Relaxed structures: Fm-3m Pd(111) on I4/mmm Mn2Au(110)

3 cells of Pd(111) on 1 of Mn2Au(110), with [11-2] along [1-10]; the film is strained by +2.2% and −2.0% in the plane and +0.1% along its normal. The learned potential PET-MAD placed the film on the substrate, for up to three pairs of terminations. DFT then relaxed up to 6 Å on each side of the interface, with the rest of the substrate held and the rest of the film rigid, and the same atoms of each slab alone.

The interface (Au5Mn10Pd18), relaxed in r2SCAN+rVV10:
33
Lattice="4.6756 0 0 -2.3378 4.2267 0 0 0 35.84" pbc="T T F"
Au 0 0 6.565
Mn 2.338 1.426 6.565
Mn 0 2.801 6.565
Au 2.338 0 8.903
Mn 0 1.426 8.903
Mn 2.338 2.801 8.903
Au 0 0 11.241
Mn 2.338 1.426 11.241
Mn 0 2.801 11.241
Mn -0.017 1.438 13.544
Mn 2.319 2.79 13.544
Au 2.315 0.001 13.595
Au 0.025 0.002 15.794
Mn 2.365 1.419 15.965
Mn 0.026 2.812 15.962
Pd 3.07 0.007 18.078
Pd 0.729 1.42 18.069
Pd 3.067 2.82 18.069
Pd 4.671 0.004 20.35
Pd 2.332 1.413 20.351
Pd -0.007 2.822 20.351
Pd -0.735 1.409 22.593
Pd 1.604 2.817 22.597
Pd -0.735 4.225 22.598
Pd 0.855 1.399 24.831
Pd -1.482 2.808 24.831
Pd 0.855 4.216 24.831
Pd 2.48 1.401 27.048
Pd 0.142 2.81 27.048
Pd -2.196 4.219 27.048
Pd -0.572 1.401 29.3
Pd 1.766 2.809 29.3
Pd -0.572 4.218 29.3

The strained slab of Fm-3m Pd(111) alone (Pd18), relaxed in r2SCAN+rVV10:
18
Lattice="4.6756 0 0 -2.3378 4.2267 0 0 0 25.6" pbc="T T F"
Pd 3.001 0.01 7.215
Pd 0.663 1.421 7.215
Pd 3.001 2.826 7.216
Pd 4.639 0.008 9.469
Pd 2.301 1.417 9.469
Pd -0.037 2.827 9.468
Pd 1.6 0.006 11.692
Pd -0.738 1.415 11.691
Pd 1.6 2.823 11.692
Pd 3.232 0.004 13.917
Pd 0.894 1.413 13.917
Pd -1.443 2.821 13.917
Pd 0.181 0.006 16.134
Pd 2.519 1.415 16.134
Pd 0.181 2.824 16.134
Pd 1.805 0.005 18.385
Pd -0.533 1.414 18.385
Pd 1.805 2.823 18.385
